Relaxed crystal structures

CaAgTe2 (P63/mmc), relaxed in r2SCAN:
{"group": "P6_3/mmc", "cell": {"a": 4.551, "c": 13.373}, "sites": [["Ag", "2c", "1/3", "2/3", 0.25], ["Ca", "2a", 0, 0, 0], ["Te", "4f", "1/3", "2/3", 0.6269]]}

CaAgTe2 (P21/c), relaxed in r2SCAN:
{"group": "P2_1/c", "cell": {"a": 10.603, "b": 4.581, "c": 9.279, "beta": 91.97}, "sites": [["Ca", "4e", 0.2127, 0.1909, 0.1372], ["Te", "4e", 0.6684, 0.2075, 0.1239], ["Ag", "4e", 0.502, 0.1989, 0.3667], ["Te", "4e", -0.0009, 0.1925, 0.3782]]}

CaAgTe2 (C2/m), relaxed in r2SCAN:
{"group": "C2/m", "cell": {"a": 8.204, "b": 4.694, "c": 13.523, "beta": 103.09}, "sites": [["Te", "4i", 0.0501, 0, 0.1038], ["Ca", "4i", 0.4257, 0, 0.2201], ["Te", "4i", 0.8059, 0, 0.3528], ["Ag", "4i", 0.1719, 0, 0.4318]]}

CaAgTe2 (P1), relaxed in r2SCAN:
{"group": "P1", "cell": {"a": 7.978, "b": 4.524, "c": 65.473, "alpha": 89.33, "beta": 91.69, "gamma": 89.92}, "sites": [["Te", "1a", 0.122, 0.158, 0.9992], ["Te", "1a", 0.6161, 0.6708, 0.0003], ["Ag", "1a", 0.8004, 0.1478, 0.0154], ["Ag", "1a", 0.3483, 0.4869, 0.0236], ["Ag", "1a", 0.0048, 0.6351, 0.0258], ["Ag", "1a", 0.5384, 0.9582, 0.0409], ["Te", "1a", 0.212, 0.8871, 0.0566], ["Te", "1a", 0.7707, 0.3958, 0.0563], ["Ag", "1a", 0.428, 0.409, 0.0689], ["Ag", "1a", -0.0035, 0.1698, 0.0869], ["Ag", "1a", 0.6655, 0.8843, 0.0827], ["Ag", "1a", 0.2276, 0.6584, 0.0992], ["Te", "1a", 0.8969, 0.6776, 0.1146], ["Te", "1a", 0.4596, 0.1801, 0.1122], ["Ag", "1a", 0.1297, 0.1569, 0.128], ["Ag", "1a", 0.687, 0.3624, 0.1444], ["Ag", "1a", 0.3642, 0.6747, 0.1404], ["Ag", "1a", 0.9213, 0.8793, 0.1569], ["Te", "1a", 0.591, 0.8581, 0.1724], ["Te", "1a", 0.1534, 0.3604, 0.1701], ["Ag", "1a", 0.823, 0.3766, 0.1858], ["Ag", "1a", 0.3834, 0.1595, 0.2018], ["Ag", "1a", 0.0551, 0.8626, 0.1981], ["Ag", "1a", 0.619, 0.6404, 0.2154], ["Te", "1a", 0.2822, 0.6493, 0.2293], ["Te", "1a", 0.8458, 0.1583, 0.2283], ["Ag", "1a", 0.5167, 0.1262, 0.2431], ["Ag", "1a", 0.0744, 0.3394, 0.2604], ["Ag", "1a", 0.738, 0.6239, 0.2579], ["Ag", "1a", 0.3153, 0.8294, 0.2715], ["Te", "1a", -0.0105, 0.8351, 0.2871], ["Te", "1a", 0.5101, 0.3228, 0.2865], ["Ca", "1a", 0.674, 0.822, 0.3151], ["Ca", "1a", 0.1766, 0.3291, 0.3139], ["Te", "1a", 0.3489, 0.8215, 0.3422], ["Te", "1a", 0.8511, 0.3191, 0.3425], ["Ca", "1a", 0.0243, 0.8149, 0.3703], ["Ca", "1a", 0.5243, 0.3159, 0.3702], ["Te", "1a", 0.6983, 0.8107, 0.3981], ["Te", "1a", 0.199, 0.3104, 0.3981], ["Ca", "1a", 0.373, 0.8056, 0.4261], ["Ca", "1a", 0.8728, 0.3058, 0.426], ["Te", "1a", 0.0471, 0.8009, 0.4539], ["Te", "1a", 0.5472, 0.3008, 0.4539], ["Ca", "1a", 0.7215, 0.796, 0.4818], ["Ca", "1a", 0.2214, 0.296, 0.4818], ["Te", "1a", 0.3957, 0.7912, 0.5097], ["Te", "1a", 0.8957, 0.2912, 0.5097], ["Ca", "1a", 0.07, 0.7863, 0.5376], ["Ca", "1a", 0.57, 0.2863, 0.5376], ["Te", "1a", 0.7443, 0.7815, 0.5654], ["Te", "1a", 0.2443, 0.2815, 0.5655], ["Ca", "1a", 0.4185, 0.7767, 0.5934], ["Ca", "1a", 0.9185, 0.2767, 0.5934], ["Te", "1a", 0.0928, 0.7718, 0.6212], ["Te", "1a", 0.5928, 0.2718, 0.6212], ["Ca", "1a", 0.7671, 0.767, 0.6492], ["Ca", "1a", 0.2671, 0.267, 0.6492], ["Te", "1a", 0.4413, 0.7621, 0.677], ["Te", "1a", 0.9413, 0.2621, 0.677], ["Ca", "1a", 0.1156, 0.7572, 0.7049], ["Ca", "1a", 0.6156, 0.2572, 0.7049], ["Te", "1a", 0.7899, 0.7524, 0.7328], ["Te", "1a", 0.2898, 0.2524, 0.7328], ["Ca", "1a", 0.464, 0.7467, 0.7607], ["Ca", "1a", 0.9642, 0.2467, 0.7607], ["Te", "1a", 0.1384, 0.7416, 0.7886], ["Te", "1a", 0.6383, 0.2416, 0.7885], ["Ca", "1a", 0.8123, 0.7262, 0.8165], ["Ca", "1a", 0.3127, 0.2261, 0.8165], ["Te", "1a", 0.4946, 0.7188, 0.8429], ["Te", "1a", 0.9943, 0.219, 0.8429], ["Te", "1a", 0.5469, 0.0849, 0.8771], ["Te", "1a", 1.0468, 0.5859, 0.8769], ["Te", "1a", 0.6586, 0.671, 0.9067], ["Te", "1a", 0.16, 0.171, 0.9064], ["Te", "1a", 0.4034, 0.6568, 0.9367], ["Te", "1a", 0.9082, 0.1588, 0.9365], ["Te", "1a", 0.5312, 0.0484, 0.9659], ["Te", "1a", 1.0355, 0.5498, 0.966]]}

CaAgTe2 (C2), relaxed in r2SCAN:
{"group": "C2", "cell": {"a": 7.982, "b": 4.588, "c": 134.525, "beta": 88.82}, "sites": [["Te", "2a", 0, -0.068, 0], ["Ca", "4c", 0.3285, -0.068, 0.0135], ["Te", "4c", 0.6569, -0.068, 0.027], ["Ca", "4c", -0.0146, -0.068, 0.0405], ["Te", "4c", 0.3138, -0.068, 0.054], ["Ca", "4c", 0.6423, -0.068, 0.0674], ["Te", "4c", -0.0292, -0.068, 0.0809], ["Ca", "4c", 0.2992, -0.068, 0.0944], ["Te", "4c", 0.6277, -0.068, 0.1079], ["Ca", "4c", -0.0439, -0.068, 0.1214], ["Te", "4c", 0.2846, -0.068, 0.1349], ["Ca", "4c", 0.613, -0.068, 0.1484], ["Te", "4c", -0.0585, -0.068, 0.1619], ["Ca", "4c", 0.27, -0.068, 0.1754], ["Te", "4c", 0.5984, -0.068, 0.1889], ["Ca", "4c", -0.0731, -0.068, 0.2024], ["Te", "4c", 0.2553, -0.068, 0.2158], ["Ca", "4c", 0.5839, -0.0679, 0.2293], ["Te", "4c", -0.0877, -0.0679, 0.2428], ["Ca", "4c", 0.2415, -0.0678, 0.2563], ["Te", "4c", 0.5717, -0.0679, 0.2696], ["Ag", "4c", -0.0925, -0.0678, 0.2773], ["Ag", "4c", 0.4055, 0.9326, 0.2903], ["Te", "4c", -0.2568, -0.067, 0.2969], ["Te", "4c", 0.3817, 0.439, 0.3161], ["Ag", "4c", 0.7028, -0.0659, 0.3364], ["Ag", "4c", 0.2232, 0.9383, 0.3228], ["Te", "4c", 0.5363, 0.4344, 0.342], ["Te", "4c", 0.5463, 0.4958, 0.3636], ["Ag", "4c", 0.8763, 0.4978, 0.3691], ["Ag", "4c", 0.6283, 0.23, 0.3835], ["Te", "4c", 0.9588, 0.2317, 0.3887], ["Te", "4c", -0.0389, 0.2805, 0.4108], ["Ag", "4c", 0.293, 0.2809, 0.4159], ["Ag", "4c", -0.2207, 0.2783, 0.4303], ["Te", "4c", 0.112, 0.2787, 0.436], ["Te", "4c", 0.1357, 0.3857, 0.4571], ["Ag", "4c", 0.4642, 0.3926, 0.463], ["Ag", "4c", 0.2195, 1.0932, 0.4759], ["Te", "4c", 0.5361, 0.1235, 0.4836], ["Te", "2b", 0, 1, 0.5]]}

CaAgTe2 (C2), relaxed in r2SCAN:
{"group": "C2", "cell": {"a": 7.993, "b": 4.541, "c": 131.683, "beta": 88.59}, "sites": [["Te", "2a", 0, 0, 0], ["Ca", "4c", 0.6618, 0, 0.0138], ["Te", "4c", 0.3235, 0, 0.0277], ["Ca", "4c", 0.9853, 0, 0.0415], ["Te", "4c", 0.6471, 0, 0.0553], ["Ca", "4c", 0.3089, 0, 0.0692], ["Te", "4c", 0.9706, -0.0001, 0.083], ["Ca", "4c", 0.6324, -0.0001, 0.0968], ["Te", "4c", 0.2942, -0.0001, 0.1107], ["Ca", "4c", 0.956, -0.0001, 0.1245], ["Te", "4c", 0.6178, -0.0002, 0.1383], ["Ca", "4c", 0.2796, -0.0002, 0.1522], ["Te", "4c", 0.9413, -0.0003, 0.166], ["Ca", "4c", 0.6031, -0.0003, 0.1798], ["Te", "4c", 0.2649, -0.0004, 0.1937], ["Ca", "4c", 0.9267, -0.0004, 0.2075], ["Te", "4c", 0.5885, -0.0005, 0.2213], ["Ca", "4c", 0.2503, -0.0005, 0.2352], ["Te", "4c", 0.9122, -0.0005, 0.249], ["Ca", "4c", 0.5744, 0.0006, 0.2628], ["Te", "4c", 0.2378, 0.0035, 0.2764], ["Ag", "4c", 0.9067, 0.0118, 0.2845], ["Ag", "4c", 0.1512, 0.7617, 0.2973], ["Te", "4c", 0.8246, 0.7832, 0.3048], ["Te", "4c", 0.9146, 0.081, 0.3227], ["Ag", "4c", 0.6026, 0.1492, 0.3319], ["Ag", "4c", 0.7879, 0.7089, 0.3409], ["Te", "4c", 0.475, 0.7737, 0.3498], ["Te", "4c", 0.5762, 0.1018, 0.3673], ["Ag", "4c", 0.2644, 0.1707, 0.3765], ["Ag", "4c", 0.4467, 0.7207, 0.3851], ["Te", "4c", 0.1345, 0.788, 0.3942], ["Te", "4c", 0.2363, 0.1175, 0.4117], ["Ag", "4c", 0.9236, 0.1839, 0.4207], ["Ag", "4c", 0.1067, 0.7367, 0.4294], ["Te", "4c", 0.7957, 0.8084, 0.4387], ["Te", "4c", 0.8908, 0.1322, 0.4562], ["Ag", "4c", 0.5754, 0.1942, 0.4649], ["Ag", "4c", 0.7636, 0.768, 0.4744], ["Te", "4c", 0.4531, 0.8382, 0.4838], ["Te", "2b", 0, 0.7308, 0.5]]}

CaAgTe2 (C2/m), relaxed in r2SCAN:
{"group": "C2/m", "cell": {"a": 16.486, "b": 4.509, "c": 7.139, "beta": 107.49}, "sites": [["Te", "4i", 0.955, 0, 0.7944], ["Ca", "4i", 0.3803, 0, 0.0439], ["Te", "4i", 0.8065, 0, 0.2628], ["Ag", "4i", 0.7746, 0, 0.6388]]}

CaAgTe2 (C2), relaxed in r2SCAN:
{"group": "C2", "cell": {"a": 8.026, "b": 4.58, "c": 26.4, "beta": 96.23}, "sites": [["Te", "2a", 0, 0, 0], ["Ca", "4c", 0.6918, 0.0001, 0.069], ["Te", "4c", 0.3836, 0.0002, 0.138], ["Ca", "4c", 0.0758, 0.002, 0.2071], ["Te", "4c", 0.7684, 0.005, 0.275], ["Ag", "4c", 0.451, 0.0153, 0.3144], ["Ag", "4c", 0.7227, 0.7757, 0.3789], ["Te", "4c", 0.4159, 0.8033, 0.4179], ["Te", "2b", 0, 0.6834, 0.5]]}

CaAgTe2 (P21), relaxed in r2SCAN:
{"group": "P2_1", "cell": {"a": 7.833, "b": 4.566, "c": 41.8, "beta": 94.67}, "sites": [["Ag", "2a", 0.0405, 0, 0.278], ["Ag", "2a", 0.0957, 0.3122, 0.4986], ["Ag", "2a", 0.1619, 0.2059, 0.6722], ["Ag", "2a", 0.2387, 0.578, 0.4372], ["Ag", "2a", 0.2622, 0.597, 0.5635], ["Ag", "2a", 0.3336, 0.1551, 0.3272], ["Ca", "2a", 0.0654, 0.512, 0.9561], ["Ca", "2a", 0.1806, 0.5124, 0.2217], ["Ca", "2a", 0.1929, 0.0123, 0.8679], ["Ca", "2a", 0.3044, 0.0116, 0.1317], ["Ca", "2a", 0.326, 0.5076, 0.7817], ["Ca", "2a", 0.4358, 0.5121, 0.044], ["Te", "2a", 0.0074, 0.5129, 0.8237], ["Te", "2a", 0.0135, 0.1936, 0.3505], ["Te", "2a", 0.0639, 0.0896, 0.4157], ["Te", "2a", 0.12, 0.512, 0.0878], ["Te", "2a", 0.1555, 0.0037, 0.7358], ["Te", "2a", 0.2502, 0.0121, 0.0001], ["Te", "2a", 0.287, 0.811, 0.5001], ["Te", "2a", 0.3751, 0.0161, 0.2633], ["Te", "2a", 0.3791, 0.5122, 0.912], ["Te", "2a", 0.4386, 0.1033, 0.586], ["Te", "2a", 0.4894, 0.5111, 0.1753], ["Te", "2a", 0.4861, 0.1514, 0.6513]]}
